Relaxed structures: Fm-3m RbCl(110) on R-3m RbLaO2(10-14)

3 cells of RbCl(110) on 3 of RbLaO2(10-14), with [1-1-2] along [20-2-1]; the film is strained by −1.6% and −3.0% in the plane and +1.8% along its normal. The learned potential PET-MAD placed the film on the substrate, for up to three pairs of terminations. DFT then relaxed up to 6 Å on each side of the interface, with the rest of the substrate held and the rest of the film rigid, and the same atoms of each slab alone.

The interface (24 Cl, 21 La, 42 O and 45 Rb atoms), relaxed in r2SCAN+rVV10:
132
Lattice="0 7.7844 0 -11.1671 0 0 0 0 50.4" pbc="T T F"
Rb -11.164 4.903 7.287
Rb -7.441 4.903 7.287
Rb -3.719 4.903 7.287
O -9.307 7.276 7.489
O -5.585 7.276 7.489
O -1.862 7.276 7.489
La -7.446 0.943 7.605
La -3.724 0.943 7.605
La -0.002 0.943 7.605
O -9.306 2.611 7.787
O -5.584 2.611 7.787
O -1.861 2.611 7.787
O -11.164 1.218 9.929
O -7.442 1.218 9.929
O -3.72 1.218 9.929
La -9.309 2.841 10.156
La -5.586 2.841 10.156
La -1.864 2.841 10.156
Rb -9.303 6.656 10.223
Rb -5.58 6.656 10.223
Rb -1.858 6.656 10.223
O -7.444 4.396 10.434
O -3.722 4.396 10.434
O 0 4.396 10.434
O -9.306 2.97 12.647
O -5.583 2.97 12.647
O -1.861 2.97 12.647
Rb -7.445 0.664 12.885
Rb -3.722 0.664 12.885
Rb 0 0.664 12.885
La -7.445 4.557 12.885
La -3.722 4.557 12.885
La 0 4.557 12.885
O -9.306 6.144 13.123
O -5.583 6.144 13.123
O -1.861 6.144 13.123
O -7.445 4.75 15.334
O -3.722 4.75 15.334
O 0 4.75 15.334
Rb -9.306 2.445 15.572
Rb -5.583 2.445 15.572
Rb -1.861 2.445 15.572
La -9.306 6.337 15.572
La -5.583 6.337 15.572
La -1.861 6.337 15.572
O -7.445 0.139 15.81
O -3.722 0.139 15.81
O 0 0.139 15.81
O -9.306 6.53 18.022
O -5.583 6.53 18.022
O -1.861 6.53 18.022
La -7.445 0.332 18.26
La -3.722 0.332 18.26
La 0 0.332 18.26
Rb -7.445 4.224 18.26
Rb -3.722 4.224 18.26
Rb 0 4.224 18.26
O -9.306 1.919 18.498
O -5.583 1.919 18.498
O -1.861 1.919 18.498
O -7.434 0.51 20.724
O -3.712 0.527 20.716
O -0.02 0.519 20.731
Rb -1.845 5.982 20.84
La -9.316 2.099 20.968
La -5.587 2.084 20.957
La -1.849 2.076 20.981
Rb -9.285 6.015 20.993
Rb -5.61 6.015 20.977
O -3.714 3.717 21.191
O -0.011 3.685 21.222
O -7.451 3.703 21.278
O -9.368 2.29 23.315
O -5.52 2.312 23.309
O -1.868 2.314 23.505
La -3.7 3.973 23.482
O -1.846 5.419 23.497
Rb -0.051 0.007 23.623
La -7.471 3.817 23.632
La -11.164 3.983 23.616
Rb -7.311 0.035 23.782
O -9.246 5.432 23.847
Rb -3.751 7.744 23.763
O -5.634 5.306 23.902
Cl -7.483 1.933 26.52
Rb -9.272 6.723 26.531
Rb -1.907 1.81 26.626
Cl -0.086 4.306 26.741
Rb -5.553 4.571 26.733
Cl -3.715 7.083 26.881
Cl -11.122 0.457 28.851
Rb -9.312 3.059 28.948
Rb -5.679 0.589 28.958
Cl -3.731 3.114 28.964
Cl -7.488 5.711 28.991
Rb -1.86 5.703 29.02
Cl -7.469 1.809 31.335
Rb -1.885 1.809 31.335
Rb -5.608 4.404 31.335
Cl -0.024 4.404 31.335
Rb -9.33 6.999 31.335
Cl -3.746 6.999 31.335
Rb -5.608 0.512 33.695
Cl -0.024 0.512 33.695
Rb -9.33 3.107 33.695
Cl -3.746 3.107 33.695
Cl -7.469 5.702 33.695
Rb -1.885 5.702 33.695
Cl -7.469 1.809 36.054
Rb -1.885 1.809 36.054
Rb -5.608 4.404 36.054
Cl -0.024 4.404 36.054
Rb -9.33 6.999 36.054
Cl -3.746 6.999 36.054
Rb -5.608 0.512 38.414
Cl -0.024 0.512 38.414
Rb -9.33 3.107 38.414
Cl -3.746 3.107 38.414
Cl -7.469 5.702 38.414
Rb -1.885 5.702 38.414
Cl -7.467 1.821 40.822
Rb -1.877 1.815 40.793
Rb -5.6 4.41 40.793
Cl -0.022 4.416 40.822
Rb -9.322 7.004 40.793
Cl -3.744 7.011 40.822
Rb -5.611 0.516 43.073
Cl -0.019 0.511 43.076
Rb -9.334 3.111 43.073
Cl -3.741 3.106 43.076
Cl -7.463 5.701 43.076
Rb -1.889 5.706 43.073

The strained slab of Fm-3m RbCl(110) alone (24 Cl and 24 Rb atoms), relaxed in r2SCAN+rVV10:
48
Lattice="0 7.7844 0 -11.1671 0 0 0 0 30.24" pbc="T T F"
Cl -7.467 1.797 6.913
Rb -1.908 1.817 6.938
Rb -5.627 4.405 6.938
Cl -0.019 4.39 6.921
Rb -9.358 7.004 6.921
Cl -3.744 6.99 6.918
Rb -5.61 0.506 9.196
Cl -0.039 0.519 9.188
Rb -9.326 3.096 9.198
Cl -3.759 3.115 9.186
Cl -7.486 5.707 9.183
Rb -1.883 5.702 9.2
Cl -7.474 1.809 11.587
Rb -1.891 1.809 11.587
Rb -5.613 4.404 11.587
Cl -0.03 4.404 11.587
Rb -9.335 6.999 11.587
Cl -3.752 6.999 11.587
Rb -5.613 0.512 13.946
Cl -0.03 0.512 13.946
Rb -9.335 3.107 13.946
Cl -3.752 3.107 13.946
Cl -7.474 5.701 13.946
Rb -1.891 5.701 13.946
Cl -7.474 1.809 16.306
Rb -1.891 1.809 16.306
Rb -5.613 4.404 16.306
Cl -0.03 4.404 16.306
Rb -9.335 6.999 16.306
Cl -3.752 6.999 16.306
Rb -5.613 0.512 18.665
Cl -0.03 0.512 18.665
Rb -9.335 3.107 18.665
Cl -3.752 3.107 18.665
Cl -7.474 5.701 18.665
Rb -1.891 5.701 18.665
Rb -1.883 1.815 21.045
Rb -5.605 4.409 21.045
Rb -9.327 7.004 21.045
Cl -7.472 1.821 21.074
Cl -0.027 4.415 21.074
Cl -3.75 7.01 21.074
Rb -5.617 0.516 23.325
Cl -0.024 0.511 23.327
Rb -9.339 3.111 23.325
Cl -3.747 3.106 23.327
Cl -7.469 5.701 23.327
Rb -1.894 5.706 23.325
